Relaxed structures from a DFT study of Zn at the Σ13 (320)[001] symmetric tilt grain boundary in fcc Cu

They can include metastable forms and reference structures, such as a clean host or a free molecule. Learned potentials proposed many of the starting structures, and made any amorphous part.

A bicrystal and its third vector (Cu149Zn), relaxed in r2SCAN:
150
Lattice="5.3635 6.4461 0 -5.3635 6.4461 0 0 0 25.3827" pbc="T T T"
Cu -1.787 2.511 0
Cu 1.788 2.512 0
Cu -3.575 6.284 0
Cu 0 6.283 0
Cu 3.575 6.283 0
Cu -0.001 8.957 0
Cu -1.788 4.936 1.137
Cu 1.788 4.935 1.137
Cu 0.001 11.382 1.137
Cu 0 1.015 1.279
Cu -1.788 7.461 1.279
Cu 1.788 7.461 1.279
Cu -0.001 3.437 1.752
Cu -1.787 9.883 1.752
Cu 1.788 9.883 1.753
Cu -3.576 5.96 2.462
Cu 0 5.959 2.463
Cu 3.576 5.959 2.463
Cu -3.576 8.453 2.736
Cu 0 8.453 2.737
Cu 3.575 8.453 2.737
Cu -1.788 4.432 3.452
Cu 1.788 4.432 3.452
Cu 0 10.878 3.452
Cu 0 0.513 3.838
Cu -1.788 6.959 3.838
Cu 1.788 6.959 3.838
Cu 0 2.962 4.31
Cu -1.789 9.408 4.31
Cu 1.787 9.409 4.31
Cu -3.575 5.443 4.904
Cu 0.001 5.444 4.905
Cu 3.576 5.444 4.906
Cu -3.576 7.937 5.293
Cu -0.001 7.937 5.292
Cu 3.576 7.937 5.292
Cu -1.787 3.949 5.882
Cu 1.788 3.949 5.884
Cu -0.001 10.395 5.882
Cu -1.788 6.435 6.341
Cu 1.788 6.437 6.342
Cu 0 12.881 6.341
Cu 0 2.477 6.801
Cu -1.789 8.923 6.801
Cu 1.787 8.923 6.799
Cu -3.575 4.935 7.386
Cu 0.002 4.936 7.39
Cu 3.574 4.935 7.39
Cu -3.577 7.427 7.778
Cu -0.002 7.428 7.778
Cu 3.575 7.428 7.778
Cu -1.786 3.465 8.368
Cu 1.788 3.463 8.374
Cu -0.002 9.911 8.368
Cu -1.788 5.914 8.845
Cu 1.787 5.913 8.848
Cu 0 12.36 8.846
Cu 0.001 1.994 9.233
Cu -1.789 8.44 9.233
Cu 1.787 8.44 9.229
Cu -3.576 4.425 9.933
Cu 0.002 4.421 9.945
Cu 3.573 4.421 9.946
Cu -3.576 6.918 10.225
Cu 0 6.914 10.223
Cu 3.575 6.914 10.223
Cu -1.785 2.988 10.911
Cu 1.787 2.991 10.938
Cu -0.005 9.434 10.91
Cu -1.781 5.42 11.404
Cu 1.788 5.411 11.412
Cu -0.008 11.866 11.404
Cu 1.787 7.932 11.55
Cu -0.004 1.496 11.554
Cu -1.785 7.942 11.554
Cu -0.003 3.915 12.692
Cu -3.576 6.61 12.693
Cu 0.001 6.592 12.693
Cu 3.574 6.592 12.693
Cu -1.786 10.362 12.692
Zn 1.787 10.357 12.693
Cu -0.003 1.496 13.832
Cu -1.784 7.941 13.832
Cu 1.788 7.932 13.836
Cu -1.781 5.419 13.981
Cu 1.788 5.41 13.973
Cu -0.008 11.866 13.982
Cu 1.789 2.99 14.447
Cu -1.783 2.987 14.475
Cu -0.004 9.434 14.475
Cu -3.575 6.917 15.16
Cu 0 6.912 15.162
Cu 3.576 6.913 15.162
Cu 0.002 4.42 15.438
Cu 3.573 4.42 15.439
Cu -3.576 4.424 15.451
Cu 0.002 1.992 16.152
Cu -1.789 8.438 16.152
Cu 1.788 8.438 16.156
Cu -1.788 5.912 16.539
Cu 1.788 5.912 16.537
Cu 0 12.359 16.539
Cu -1.786 3.464 17.016
Cu 1.788 3.461 17.01
Cu -0.002 9.91 17.016
Cu -3.575 7.425 17.606
Cu -0.001 7.426 17.607
Cu 3.577 7.427 17.607
Cu -3.576 4.934 17.997
Cu 0.001 4.934 17.994
Cu 3.573 4.935 17.994
Cu 0.001 2.476 18.583
Cu -1.788 8.922 18.583
Cu 1.788 8.922 18.585
Cu -1.788 6.434 19.043
Cu 1.788 6.436 19.042
Cu 0 12.881 19.043
Cu -1.787 3.948 19.501
Cu 1.788 3.948 19.5
Cu -0.001 10.394 19.502
Cu -3.575 7.937 20.092
Cu 0 7.937 20.092
Cu 3.577 7.937 20.092
Cu -3.576 5.443 20.479
Cu 0 5.443 20.477
Cu 3.575 5.443 20.478
Cu 0.001 2.962 21.074
Cu -1.788 9.408 21.074
Cu 1.788 9.408 21.073
Cu 0 0.513 21.546
Cu -1.788 6.959 21.545
Cu 1.788 6.959 21.545
Cu -1.788 4.432 21.931
Cu 1.788 4.432 21.93
Cu 0 10.878 21.931
Cu -3.575 8.453 22.647
Cu 0.001 8.453 22.646
Cu 3.576 8.453 22.646
Cu -3.576 5.96 22.921
Cu 0 5.959 22.92
Cu 3.576 5.959 22.92
Cu -0.001 3.437 23.63
Cu -1.787 9.883 23.63
Cu 1.788 9.883 23.63
Cu 0 1.015 24.103
Cu -1.788 7.461 24.103
Cu 1.788 7.461 24.103
Cu -1.788 4.936 24.245
Cu 1.788 4.935 24.245
Cu 0.001 11.382 24.245

A bicrystal and its third vector (Cu49Zn), relaxed in r2SCAN:
50
Lattice="3.5757 0 0 1.7878 6.4461 0 -0.0002 0 25.4651" pbc="T T T"
Cu 1.788 2.507 0.001
Cu 3.576 6.28 0.001
Cu 1.788 4.932 1.139
Cu 3.576 1.011 1.282
Cu 3.576 3.433 1.758
Cu 3.576 5.957 2.466
Cu 1.788 2.004 2.742
Cu 1.788 4.43 3.455
Cu 3.576 0.512 3.845
Cu 3.576 2.963 4.318
Cu 3.576 5.446 4.911
Cu 1.788 1.494 5.303
Cu 1.788 3.953 5.888
Cu 1.788 6.44 6.352
Cu 3.576 2.482 6.814
Cu 3.576 4.943 7.396
Cu 1.788 0.986 7.794
Cu 1.788 3.475 8.377
Cu 1.788 5.923 8.863
Cu 3.576 2.002 9.249
Cu 3.576 4.442 9.948
Cu 1.788 0.486 10.248
Cu 1.788 3.004 10.907
Cu 1.788 5.444 11.432
Cu 3.576 1.515 11.586
Cu 1.788 0.186 12.733
Zn 3.576 3.926 12.733
Cu 3.575 1.514 13.881
Cu 1.788 5.443 14.035
Cu 1.788 3.003 14.558
Cu 1.788 0.485 15.218
Cu 3.575 4.441 15.518
Cu 3.575 2.001 16.217
Cu 1.788 5.922 16.603
Cu 1.788 3.474 17.089
Cu 1.787 0.985 17.672
Cu 3.575 4.942 18.07
Cu 3.575 2.481 18.652
Cu 1.787 6.439 19.114
Cu 1.787 3.952 19.578
Cu 1.787 1.493 20.164
Cu 3.575 5.445 20.555
Cu 3.575 2.962 21.148
Cu 3.575 0.511 21.622
Cu 1.787 4.43 22.011
Cu 1.788 2.003 22.724
Cu 3.575 5.957 23
Cu 3.575 3.433 23.708
Cu 3.575 1.011 24.185
Cu 1.788 4.932 24.328
